Relaxed structures from a DFT study of interstitial H in amorphous In-Ga-Zn oxide (In:Ga:Zn = 10:1:1)

They can include metastable forms and reference structures, such as a clean host or a free molecule. Learned potentials proposed many of the starting structures, and made any amorphous part.

A periodic cell (Ga6HIn60O105Zn6, charge +1), relaxed in r2SCAN:
178
Lattice="13.4252 0 0 0 13.4252 0 0 0 13.4252" pbc="T T T"
In 10.428 3.262 0.221
O 11.445 12.428 0.175
O 5.821 0.293 0.26
O 12.392 3.915 0.301
In 0.43 2.38 0.532
O 0.784 6.275 0.632
O 1.857 0.41 0.697
In 9.032 6.043 0.73
O 3.124 9.262 0.834
O 9.893 1.368 0.861
In 2.631 7.168 0.976
O 11.014 6.84 1.098
In 3.924 13.207 1.149
In 6.159 2.232 1.285
O 0.937 11.047 1.462
In 7.258 12.69 1.531
O 3.83 5.489 1.562
O 4.148 1.925 1.686
In 5.837 5.93 1.731
In 12.335 10.58 1.733
In 3.012 3.612 1.823
O 9.412 4.242 1.781
In 12.829 5.26 1.808
O 10.407 9.69 1.778
In 11.102 0.186 2.026
In 5.489 9.842 1.954
O 12.959 1.305 2.134
O 1.003 3.687 2.229
O 5.445 11.976 2.347
O 6.244 3.981 2.544
O 7.257 1.118 2.627
O 7.882 6.296 2.64
In 0.904 13.076 2.587
O 5.513 7.739 2.684
O 7.401 9.618 2.815
In 2.289 10.014 2.756
O 2.826 12.196 2.822
O 8.97 12.357 2.769
In 11.1 7.863 2.935
O 2.253 7.754 2.963
O 12.33 12.254 3.021
O 12.71 9.12 3.242
In 8.179 4.274 3.413
O 12.587 6.412 3.509
Ga 7.533 7.907 3.486
In 9.211 10.399 3.452
O 11.898 3.762 3.718
O 4.248 9.876 3.723
O 1.719 1.128 3.927
In 0.22 2.568 3.91
In 8.51 0.617 4.131
O 10.577 0.844 4.083
O 9.434 8.299 4.111
O 3.513 3.375 4.33
Zn 5.272 4.07 4.267
In 3.929 7.806 4.313
In 0.604 7.887 4.38
In 4.156 12.034 4.403
O 1.659 9.671 4.721
Zn 10.774 2.694 4.831
O 8.777 2.786 4.874
O 4.533 5.803 4.905
O 4.701 0.653 4.966
Ga 3.157 1.656 4.962
O 0.852 4.178 5.135
O 10.538 11.08 5.069
O 6.909 4.607 5.243
In 11.711 12.932 5.232
In 12.479 5.188 5.27
O 7.045 7.684 5.252
H 11.213 10.422 5.341
O 0.2 12.37 5.391
In 2.639 5.002 5.594
O 2.284 7.1 5.634
O 8.078 10.066 5.794
O 12.588 1.48 5.879
O 5.432 11.527 5.94
O 8.079 13.138 5.914
O 13.155 6.978 6.095
In 6.113 9.603 6.236
O 2.724 12.183 6.22
Ga 7.821 3.448 6.39
In 5.938 6.287 6.433
O 4.623 8.162 6.374
In 8.841 8.187 6.431
In 1.05 10.703 6.353
In 6.131 0.218 6.472
O 11.135 4.043 6.457
O 10.505 7.004 6.537
O 2.271 1.815 6.599
O 12.548 9.706 6.81
In 0.989 0.221 6.85
In 9.112 11.411 6.918
Ga 12.032 7.988 7.135
O 6.773 2.173 7.199
In 2.769 7.839 7.536
O 10.879 12.459 7.457
In 12.184 2.602 7.611
O 8.578 4.621 7.564
O 2.745 5.083 7.703
In 3.94 11.361 7.724
O 0.143 4.12 7.925
O 7.144 7.489 7.873
O 2.345 9.855 7.941
In 10.472 5.472 7.967
O 9.853 9.453 7.984
O 0.429 11.999 8.115
O 5.725 4.923 8.177
Zn 12.058 11.044 8.181
O 5.276 13.007 8.24
In 1.937 3.047 8.297
O 5.722 10.164 8.312
O 0.315 1.528 8.767
O 12.206 7.079 8.76
O 8.339 12.02 8.759
O 10.783 1.739 8.948
O 3.796 2.402 8.935
In 5.916 2.861 9.026
In 0.502 5.686 9.11
In 7.583 5.734 9.097
O 4.146 7.335 9.168
Zn 6.511 11.796 9.242
In 9.852 13.298 9.218
O 1.477 7.511 9.32
In 3.976 5.237 9.441
In 5.962 8.473 9.549
O 11.011 4.322 9.644
O 9.441 6.64 9.6
O 3.152 12.018 9.601
In 4.032 0.458 9.783
In 1.325 11.068 9.77
In 9.654 8.814 9.955
O 12.622 10.269 9.952
O 7.652 3.797 10.138
O 5.872 1.261 10.319
O 2.044 4.462 10.297
In 9.552 2.922 10.367
In 12.455 1.368 10.477
In 13.116 8.259 10.495
O 6.444 6.498 10.707
O 7.661 9.079 10.707
O 11.338 12.964 10.72
O 8.776 0.887 10.83
O 4.791 4.011 10.939
In 3.03 8.086 10.85
In 10.972 5.849 11.085
O 13.158 6.072 11.107
O 4.648 9.366 11.076
O 6.285 11.853 11.178
O 11.148 7.933 11.299
O 1.473 9.411 11.273
O 3.011 1.073 11.474
Zn 3.177 2.999 11.504
O 9.955 10.315 11.667
O 0.835 12.013 11.74
O 10.933 2.213 11.796
In 12.032 11.293 11.836
In 6.917 0.602 11.91
In 6.588 4.418 11.902
Zn 7.375 7.475 12.04
O 0.245 1.415 12.1
In 7.93 10.692 12.136
Ga 4.975 10.849 12.132
Ga 1.633 0.193 12.28
In 1.307 5.278 12.284
O 2.908 6.681 12.313
O 9.67 4.857 12.388
In 10.089 0.245 12.5
O 7.075 2.655 12.9
O 3.572 11.76 12.913
O 2.153 3.522 13.135
In 1.814 10.524 13.06
O 8.283 12.592 13.051
In 10.641 8.727 13.24
O 12.527 9.723 13.154
O 8.713 7.937 13.25
O 6.912 5.828 13.391
O 6.239 10.255 13.417

A periodic cell (Ga6HIn60O105Zn6, charge +1), relaxed in HSE06:
178
Lattice="13.4252 0 0 0 13.4252 0 0 0 13.4252" pbc="T T T"
O 6.252 10.179 -0.001
O 11.436 12.451 0.189
O 5.816 0.31 0.282
In 10.404 3.276 0.252
O 12.346 3.961 0.298
In 0.379 2.454 0.425
O 0.889 6.342 0.492
O 1.939 0.427 0.663
In 9.042 6.04 0.726
O 3.013 9.27 0.794
O 9.92 1.381 0.897
In 2.752 7.188 0.949
O 11.057 6.84 1.058
In 3.948 13.168 1.14
In 6.167 2.253 1.305
In 3.038 3.614 1.41
O 3.897 5.441 1.375
O 0.959 11.118 1.442
In 12.885 5.433 1.616
In 7.249 12.712 1.552
O 4.16 1.969 1.678
In 12.375 10.624 1.718
O 9.387 4.263 1.792
In 5.868 5.932 1.777
O 10.454 9.716 1.759
In 11.227 0.256 1.997
O 1.089 3.771 2.041
In 5.57 9.789 1.999
O 13.056 1.35 2.051
O 5.482 11.913 2.312
O 5.219 7.736 2.445
In 0.99 13.132 2.547
O 7.267 1.14 2.631
O 6.255 3.98 2.594
O 7.88 6.293 2.689
In 2.282 10.016 2.726
O 2.873 12.216 2.808
O 8.885 12.318 2.812
O 2.255 7.718 2.937
In 11.191 7.868 2.881
O 7.421 9.482 2.935
O 12.414 12.301 3.012
O 12.814 9.072 3.083
O 12.611 6.35 3.426
In 9.246 10.389 3.399
In 8.195 4.247 3.454
In 0.379 2.71 3.712
Ga 7.84 7.848 3.651
O 4.233 9.862 3.707
O 11.953 3.622 3.819
O 1.732 1.192 3.934
O 10.603 0.799 4.01
In 8.547 0.633 4.103
O 9.606 8.337 4.086
Zn 5.27 3.972 4.309
In 3.936 7.792 4.253
In 0.638 7.868 4.33
In 4.178 11.971 4.414
O 1.562 9.702 4.657
O 4.584 5.814 4.813
O 8.842 2.777 4.914
O 3.665 3.269 4.937
O 4.649 0.577 5.031
Zn 10.88 2.566 4.991
O 0.95 4.241 5.028
O 10.52 11.092 5.061
Ga 3.084 1.54 5.167
In 12.527 5.132 5.214
In 11.683 12.899 5.179
O 6.944 4.572 5.258
O 7.184 7.625 5.338
H 11.147 10.424 5.404
O 0.173 12.49 5.503
In 2.713 5.036 5.612
O 2.316 7.127 5.641
O 8.111 10.015 5.916
O 5.563 11.529 5.887
O 8.088 13.197 5.889
O 13.112 6.969 5.975
O 2.82 11.968 6.096
O 12.218 1.419 6.199
In 6.121 9.607 6.226
O 4.684 8.136 6.315
In 1.055 10.771 6.312
Ga 7.849 3.429 6.42
In 5.973 6.258 6.388
In 6.136 0.209 6.467
O 11.156 4.162 6.498
O 10.46 7.098 6.588
O 2.104 1.593 6.756
In 8.805 8.239 6.751
O 12.536 9.71 6.764
In 9.045 11.509 6.901
In 0.53 0.332 7.107
Ga 12.061 7.984 7.068
O 6.783 2.167 7.234
In 2.815 7.898 7.505
O 10.817 12.4 7.546
O 8.578 4.623 7.598
O 2.734 5.096 7.704
In 3.927 11.34 7.698
In 12.017 2.765 7.819
O 0.167 4.12 7.883
O 2.306 9.858 7.928
In 10.449 5.54 7.965
O 7.132 7.487 7.956
O 5.733 4.939 8.149
In 1.933 3.059 8.236
O 9.857 9.516 8.157
Zn 11.971 10.941 8.199
O 0.359 11.958 8.159
O 5.236 12.993 8.208
O 5.686 10.148 8.305
O 12.255 7.08 8.696
O 8.235 12.113 8.714
O 0.161 1.603 8.887
O 10.656 1.727 9.039
O 3.756 2.416 8.951
In 5.895 2.86 9.035
In 0.55 5.711 9.024
In 7.576 5.715 9.128
O 4.161 7.369 9.139
O 1.502 7.523 9.292
Zn 6.448 11.79 9.259
In 9.789 13.275 9.264
In 3.996 5.286 9.393
O 3.116 12.007 9.55
O 11.001 4.295 9.601
O 9.449 6.628 9.621
In 5.972 8.485 9.57
In 3.991 0.437 9.72
In 1.306 11.051 9.764
O 12.595 10.242 9.985
In 9.658 8.799 10.065
O 7.628 3.792 10.168
O 2.071 4.511 10.226
O 5.815 1.243 10.311
In 9.5 2.918 10.417
In 13.119 8.242 10.441
In 12.355 1.334 10.557
O 6.456 6.482 10.737
In 3.033 8.127 10.809
O 7.653 9.066 10.758
O 11.257 12.945 10.776
O 8.727 0.873 10.908
O 4.803 4.029 10.862
O 13.177 6.058 11.03
In 11.004 5.816 11.068
O 4.659 9.367 11.07
O 1.465 9.413 11.244
O 6.283 11.835 11.208
Zn 3.156 2.975 11.28
O 11.181 7.897 11.315
O 2.94 1.058 11.375
O 9.939 10.293 11.729
O 0.825 12.008 11.73
O 10.88 2.219 11.839
In 12.025 11.297 11.845
In 6.856 0.606 11.912
In 6.538 4.452 11.909
O 0.188 1.347 12.132
In 1.405 5.365 12.15
Zn 7.341 7.488 12.101
O 3.01 6.71 12.247
In 7.917 10.691 12.171
Ga 4.984 10.815 12.165
Ga 1.63 0.184 12.274
O 9.705 4.86 12.388
In 10.028 0.232 12.554
O 6.993 2.681 12.897
O 2.101 3.516 12.92
O 3.581 11.737 12.906
In 1.787 10.528 13.039
O 8.251 12.575 13.09
In 10.667 8.733 13.24
O 12.53 9.757 13.158
O 8.756 7.91 13.261
O 6.933 5.819 13.422

A periodic cell (Ga6HIn60O105Zn6, charge +1), relaxed in r2SCAN:
178
Lattice="13.4252 0 0 0 13.4252 0 0 0 13.4252" pbc="T T T"
O 6.286 10.272 0.014
O 5.822 0.29 0.245
In 10.411 3.268 0.216
O 11.457 12.425 0.16
O 12.378 3.914 0.319
In 0.424 2.385 0.543
O 1.859 0.414 0.686
In 9.042 6.059 0.748
O 0.766 6.247 0.661
O 9.876 1.373 0.835
O 3.072 9.242 0.82
In 2.601 7.158 0.999
O 11.013 6.858 1.131
In 3.929 13.211 1.139
In 6.155 2.25 1.274
O 0.952 11.079 1.454
In 7.272 12.703 1.504
O 3.833 5.501 1.586
O 4.149 1.933 1.677
In 5.839 5.968 1.737
In 12.36 10.588 1.71
In 3.012 3.619 1.841
O 9.405 4.248 1.793
O 10.435 9.7 1.772
In 12.815 5.234 1.863
In 11.096 0.198 1.996
In 5.56 9.865 1.991
O 12.955 1.314 2.137
O 1.004 3.685 2.248
O 5.467 11.992 2.353
O 6.238 4.008 2.543
O 7.231 1.127 2.609
In 0.918 13.096 2.582
O 7.896 6.335 2.652
O 5.548 7.78 2.689
In 2.295 10.018 2.741
O 9.018 12.419 2.68
O 2.841 12.21 2.821
O 7.454 9.695 2.912
O 2.253 7.756 2.988
In 11.122 7.892 2.962
O 12.333 12.265 2.987
O 12.747 9.146 3.228
In 8.166 4.314 3.418
O 12.601 6.445 3.537
Ga 7.578 7.952 3.511
In 9.317 10.473 3.457
O 11.904 3.828 3.711
O 4.253 9.887 3.709
O 1.714 1.156 3.914
In 0.203 2.592 3.941
O 10.609 0.909 4.048
In 8.546 0.661 4.061
O 9.458 8.328 4.145
O 3.5 3.391 4.327
Zn 5.257 4.097 4.257
In 3.917 7.825 4.327
In 0.594 7.913 4.422
In 4.203 12.035 4.378
O 1.699 9.674 4.725
Zn 10.754 2.749 4.787
O 4.695 0.666 4.939
O 8.756 2.809 4.853
O 4.51 5.82 4.911
Ga 3.151 1.664 4.952
O 10.433 11.214 5.075
In 11.73 12.865 5.098
O 0.809 4.232 5.153
O 6.893 4.622 5.259
In 12.442 5.266 5.32
O 7.036 7.688 5.256
O 0.24 12.367 5.345
In 2.621 5.005 5.602
O 2.238 7.097 5.665
O 8.024 13.236 5.845
O 12.642 1.438 5.857
O 5.461 11.518 5.937
H 11.918 10.097 5.984
O 13.022 7.126 6.136
O 8.094 9.996 6.069
O 2.781 12.221 6.225
In 6.117 9.585 6.285
In 1.165 10.77 6.326
Ga 7.792 3.426 6.38
O 11.141 3.986 6.441
In 5.924 6.287 6.439
In 8.855 8.114 6.426
O 4.606 8.156 6.386
In 6.087 0.244 6.463
O 10.435 6.806 6.486
O 2.267 1.835 6.586
O 12.514 9.774 6.697
In 9.124 11.613 6.716
In 0.954 0.255 6.817
O 6.722 2.176 7.193
Ga 11.79 7.996 7.249
O 10.914 12.464 7.506
In 12.188 2.552 7.583
O 8.564 4.509 7.62
In 2.759 7.826 7.56
O 2.727 5.087 7.715
In 3.969 11.363 7.735
O 0.127 4.092 7.94
O 7.154 7.454 7.887
O 2.343 9.853 7.934
In 10.449 5.364 7.987
O 10.253 9.087 7.984
O 0.469 11.985 8.084
O 5.709 4.92 8.187
Zn 12.086 11.123 8.237
In 1.933 3.035 8.31
O 5.69 10.139 8.346
O 5.312 12.994 8.254
O 8.391 11.925 8.676
O 0.314 1.502 8.761
O 12.213 7.035 8.798
O 10.777 1.706 8.932
O 3.795 2.38 8.93
In 5.903 2.859 9.037
In 0.506 5.669 9.109
In 7.575 5.702 9.106
O 4.148 7.328 9.188
Zn 6.569 11.756 9.214
In 9.855 13.244 9.222
O 1.488 7.494 9.345
In 3.964 5.231 9.453
O 9.447 6.557 9.632
In 5.975 8.449 9.57
O 3.179 11.996 9.614
O 11.03 4.263 9.666
In 4.041 0.443 9.789
In 1.352 11.053 9.763
O 12.661 10.249 9.924
In 9.712 8.723 9.969
O 7.639 3.775 10.16
O 5.864 1.262 10.335
In 9.531 2.878 10.33
O 2.047 4.435 10.302
In 12.441 1.381 10.468
In 13.14 8.233 10.515
O 6.452 6.49 10.721
O 7.717 9.057 10.669
O 11.355 12.952 10.717
O 8.77 0.847 10.796
O 4.79 4.005 10.948
In 3.051 8.071 10.886
In 11.001 5.799 11.097
O 13.174 6.037 11.117
O 4.691 9.324 11.128
O 6.32 11.818 11.159
O 11.182 7.886 11.331
O 1.494 9.406 11.268
O 2.996 1.068 11.462
Zn 3.173 2.991 11.51
O 9.994 10.286 11.644
O 0.843 12.011 11.727
O 10.907 2.207 11.783
In 12.049 11.285 11.826
In 6.924 0.58 11.901
In 6.586 4.413 11.919
Zn 7.402 7.455 12.043
O 0.226 1.425 12.1
In 7.969 10.663 12.123
Ga 5.011 10.838 12.144
Ga 1.612 0.204 12.272
In 1.299 5.259 12.309
O 2.896 6.659 12.335
O 9.673 4.879 12.416
In 10.095 0.239 12.486
O 7.09 2.647 12.898
O 3.603 11.743 12.919
O 8.297 12.579 13.02
O 12.556 9.716 13.137
In 1.825 10.529 13.052
O 2.155 3.511 13.15
O 8.718 7.96 13.255
In 10.67 8.709 13.251
O 6.92 5.832 13.403

A periodic cell (Ga6HIn60O105Zn6, charge +1), relaxed in HSE06:
178
Lattice="13.4252 0 0 0 13.4252 0 0 0 13.4252" pbc="T T T"
In 10.376 3.268 0.248
O 11.439 12.448 0.174
O 5.825 0.322 0.254
O 12.317 3.98 0.332
In 0.359 2.49 0.451
O 0.836 6.35 0.532
O 1.953 0.384 0.667
In 9.037 6.041 0.736
O 9.898 1.371 0.875
O 3.185 9.277 0.857
In 2.673 7.217 0.973
O 11.027 6.853 1.147
In 3.963 13.192 1.128
In 6.18 2.27 1.29
O 0.996 11.033 1.447
In 3.032 3.661 1.468
O 3.869 5.521 1.474
In 7.258 12.715 1.516
O 4.164 2.01 1.637
In 12.821 5.449 1.679
O 9.361 4.247 1.789
In 5.87 5.922 1.756
O 10.458 9.693 1.788
In 12.407 10.557 1.754
In 5.524 9.837 1.924
In 11.215 0.235 1.961
O 13.051 1.355 2.051
O 1.076 3.8 2.074
O 5.46 11.955 2.277
O 7.215 1.131 2.627
O 6.24 3.994 2.611
O 7.907 6.32 2.65
O 5.564 7.759 2.639
In 1.005 13.153 2.555
O 8.967 12.412 2.677
In 2.321 10.038 2.77
O 2.876 12.225 2.829
O 7.427 9.698 2.866
O 2.261 7.759 2.974
In 11.095 7.877 2.989
O 12.448 12.288 2.964
O 12.71 9.105 3.248
Ga 7.518 7.955 3.441
In 9.289 10.479 3.383
In 8.191 4.304 3.46
O 12.592 6.4 3.488
In 0.346 2.739 3.74
O 4.271 9.857 3.691
O 11.946 3.698 3.83
O 1.728 1.238 3.916
In 8.599 0.686 4.018
O 10.657 0.848 3.961
O 9.412 8.334 4.109
Zn 5.258 3.991 4.332
In 3.93 7.817 4.309
In 0.594 7.905 4.422
In 4.274 11.989 4.377
O 1.595 9.709 4.688
O 4.542 5.83 4.845
O 8.842 2.816 4.883
O 4.633 0.601 5.016
Zn 10.896 2.582 4.979
O 3.651 3.279 4.966
O 10.366 11.219 5.031
In 11.697 12.811 5.049
O 0.911 4.267 5.073
Ga 3.061 1.543 5.179
O 6.997 7.73 5.203
O 6.942 4.622 5.275
In 12.506 5.199 5.283
O 0.208 12.505 5.461
In 2.685 5.038 5.642
O 2.26 7.127 5.675
O 5.724 11.556 5.784
O 8.085 13.329 5.825
H 11.986 10.033 5.888
O 12.992 7.075 6.077
O 2.956 11.93 6.093
O 12.2 1.399 6.184
In 8.8 8.08 6.3
In 6.116 9.621 6.262
O 8.121 9.952 6.328
In 1.17 10.853 6.305
In 6.124 0.225 6.438
Ga 7.839 3.417 6.396
In 5.934 6.285 6.398
O 4.623 8.172 6.36
O 11.161 4.134 6.516
O 10.405 6.952 6.559
O 12.583 9.727 6.595
In 9.093 11.681 6.694
O 2.065 1.546 6.76
In 0.435 0.322 7.117
O 6.748 2.174 7.203
Ga 11.845 8.01 7.252
In 2.781 7.891 7.543
O 8.586 4.529 7.633
O 10.871 12.362 7.596
O 2.689 5.102 7.735
In 12.009 2.728 7.82
O 7.152 7.413 7.848
In 3.936 11.32 7.768
O 0.163 4.074 7.927
In 10.439 5.467 8.009
O 2.285 9.859 7.96
O 0.362 11.901 8.127
In 1.921 3.013 8.241
O 5.708 4.916 8.155
O 10.57 9.228 8.205
O 5.254 12.977 8.198
O 5.651 10.139 8.322
Zn 11.929 10.874 8.271
O 8.3 12.04 8.624
O 12.249 6.967 8.759
O 0.153 1.56 8.906
O 3.76 2.409 8.93
O 10.657 1.685 9.034
In 5.894 2.857 9.015
In 0.566 5.682 9.044
In 7.574 5.695 9.092
O 4.159 7.346 9.147
Zn 6.522 11.774 9.196
O 1.497 7.516 9.347
In 9.82 13.209 9.258
In 3.984 5.258 9.401
In 6.008 8.444 9.525
O 11.008 4.234 9.637
O 9.453 6.565 9.65
O 3.112 12.013 9.583
In 4.002 0.44 9.722
In 1.308 11.037 9.786
In 9.754 8.716 10.024
O 12.695 10.212 10.038
O 7.621 3.779 10.163
O 5.818 1.25 10.305
O 2.081 4.498 10.268
In 9.48 2.869 10.384
In 13.152 8.201 10.522
In 12.345 1.33 10.575
O 7.738 9.054 10.646
O 6.469 6.501 10.696
In 3.077 8.107 10.837
O 11.283 12.92 10.787
O 8.729 0.833 10.868
O 4.798 4.026 10.889
In 11.027 5.766 11.088
O 13.194 6.018 11.068
O 4.717 9.335 11.055
O 6.328 11.818 11.149
Zn 3.153 2.981 11.321
O 1.531 9.4 11.317
O 2.933 1.068 11.372
O 11.211 7.842 11.366
O 9.983 10.258 11.697
O 10.858 2.209 11.835
O 0.85 12.005 11.758
In 6.87 0.585 11.888
In 6.554 4.431 11.9
In 12.059 11.281 11.88
Zn 7.39 7.474 12.043
In 7.963 10.664 12.112
Ga 5.035 10.81 12.111
O 0.187 1.378 12.153
In 1.399 5.357 12.194
Ga 1.617 0.203 12.277
O 2.989 6.719 12.306
O 9.699 4.872 12.415
In 10.026 0.216 12.538
O 7.036 2.673 12.89
O 3.65 11.732 12.888
O 2.108 3.528 12.973
O 8.252 12.554 13.043
In 1.894 10.542 13.061
O 12.52 9.723 13.194
O 8.745 7.915 13.252
In 10.664 8.714 13.264
O 6.912 5.818 13.396
O 6.29 10.178 13.379

A periodic cell (Ga6HIn60O105Zn6, charge +1), relaxed in r2SCAN:
178
Lattice="13.4252 0 0 0 13.4252 0 0 0 13.4252" pbc="T T T"
O 6.305 10.264 0.011
O 5.852 0.317 0.242
In 10.408 3.268 0.248
O 11.487 12.398 0.231
O 12.357 3.989 0.289
In 0.402 2.48 0.474
O 1.942 0.456 0.638
O 0.81 6.321 0.587
In 9.054 6.062 0.75
O 3.161 9.271 0.809
O 9.942 1.37 0.914
In 2.659 7.196 0.96
O 11.037 6.862 1.139
In 3.979 13.217 1.12
In 6.185 2.269 1.274
O 0.996 11.071 1.375
O 3.859 5.524 1.543
In 7.286 12.717 1.504
O 4.171 1.958 1.663
In 5.862 5.987 1.744
In 12.39 10.601 1.669
In 3.034 3.646 1.753
O 9.401 4.259 1.809
In 12.81 5.38 1.75
O 10.45 9.719 1.784
In 5.549 9.865 1.979
In 11.138 0.164 2.1
O 12.974 1.348 2.054
O 1.024 3.741 2.174
O 5.481 11.995 2.337
In 0.972 13.148 2.398
O 6.242 4.024 2.54
O 7.225 1.13 2.63
O 9.063 12.464 2.636
O 7.916 6.361 2.661
O 5.55 7.79 2.696
In 2.279 10.012 2.717
O 2.847 12.225 2.779
O 7.449 9.712 2.912
O 2.259 7.765 2.952
In 11.129 7.924 2.975
O 12.511 12.253 2.988
O 12.811 9.114 3.132
In 8.157 4.338 3.431
In 9.31 10.511 3.442
O 12.588 6.426 3.518
Ga 7.607 7.977 3.533
O 11.905 3.772 3.721
O 4.234 9.893 3.696
In 0.226 2.612 3.804
O 1.617 1.076 3.98
In 8.56 0.647 4.067
O 10.638 0.923 4.135
Zn 5.242 4.072 4.245
O 9.476 8.384 4.155
O 3.487 3.364 4.329
In 3.926 7.817 4.298
In 0.597 7.903 4.406
H 13.274 11.901 4.418
In 4.153 12.014 4.367
O 1.651 9.708 4.694
Zn 10.704 2.792 4.803
O 4.623 0.636 4.933
O 8.733 2.811 4.853
O 4.513 5.806 4.881
Ga 3.092 1.656 4.953
O 0.848 4.149 5.121
O 10.215 11.432 5.057
O 6.878 4.615 5.249
In 12.484 5.188 5.287
O 7.074 7.673 5.269
O 13.375 12.093 5.383
In 11.503 12.982 5.528
In 2.622 5.008 5.578
O 2.261 7.11 5.621
O 7.95 13.266 5.848
O 5.364 11.499 5.957
O 12.672 1.25 6.102
O 13.098 6.983 6.106
O 8.035 9.991 6.08
O 2.617 12.181 6.206
In 6.076 9.573 6.312
Ga 7.784 3.44 6.386
In 5.939 6.285 6.419
O 4.61 8.123 6.369
In 1.072 10.585 6.431
In 6.026 0.286 6.451
O 11.162 3.947 6.454
O 10.473 6.869 6.498
In 8.889 8.162 6.469
O 2.28 1.779 6.624
In 0.998 0.166 6.847
In 8.988 11.619 6.767
O 12.748 9.559 6.986
O 6.703 2.199 7.192
Ga 11.924 7.955 7.209
In 2.767 7.786 7.547
O 8.582 4.557 7.58
O 10.843 12.398 7.566
In 12.202 2.557 7.671
O 2.735 5.138 7.691
In 3.91 11.375 7.712
O 0.16 4.097 7.889
O 7.155 7.48 7.897
In 10.483 5.394 7.978
O 10.236 9.193 8.031
O 2.405 9.823 7.972
O 0.363 11.975 8.053
O 5.729 4.932 8.172
Zn 11.938 10.859 8.158
O 5.258 13.005 8.228
In 1.936 3.031 8.304
O 5.663 10.157 8.36
O 8.327 11.981 8.72
O 12.184 6.946 8.778
O 0.342 1.546 8.867
O 3.808 2.43 8.932
O 10.771 1.671 8.969
In 5.923 2.875 9.051
In 0.51 5.666 9.081
In 7.592 5.716 9.093
O 4.162 7.332 9.177
Zn 6.502 11.779 9.225
O 1.474 7.498 9.327
In 9.846 13.218 9.297
In 3.985 5.238 9.431
O 3.076 12.076 9.544
O 9.458 6.557 9.63
In 5.988 8.459 9.568
O 11.039 4.241 9.652
In 1.271 11.092 9.742
In 4.025 0.473 9.76
In 9.71 8.726 9.98
O 12.63 10.251 9.977
O 7.661 3.781 10.147
O 5.876 1.244 10.306
O 2.072 4.462 10.276
In 9.544 2.875 10.362
In 12.434 1.37 10.506
In 13.13 8.234 10.491
O 6.477 6.485 10.725
O 7.716 9.059 10.692
O 8.785 0.861 10.848
In 3.051 8.109 10.833
O 11.337 12.958 10.794
O 4.823 4.016 10.932
In 11.011 5.787 11.086
O 13.186 6.041 11.098
O 4.699 9.342 11.114
O 1.5 9.43 11.243
O 6.33 11.834 11.17
O 11.181 7.874 11.329
O 3.017 1.097 11.446
Zn 3.199 3.013 11.471
O 9.996 10.288 11.668
O 0.851 12.034 11.723
O 10.916 2.209 11.829
In 12.054 11.277 11.85
In 6.931 0.592 11.892
In 6.615 4.44 11.91
O 0.237 1.428 12.116
Zn 7.411 7.47 12.05
In 7.981 10.677 12.128
Ga 5.039 10.834 12.146
Ga 1.638 0.222 12.242
In 1.357 5.316 12.249
O 2.955 6.698 12.295
O 9.678 4.873 12.417
In 10.118 0.238 12.565
O 7.11 2.669 12.893
O 3.638 11.771 12.885
In 1.892 10.537 13.005
O 8.31 12.587 13.032
O 2.17 3.551 13.098
O 12.555 9.692 13.131
O 8.734 7.957 13.271
In 10.673 8.714 13.25
O 6.937 5.846 13.41
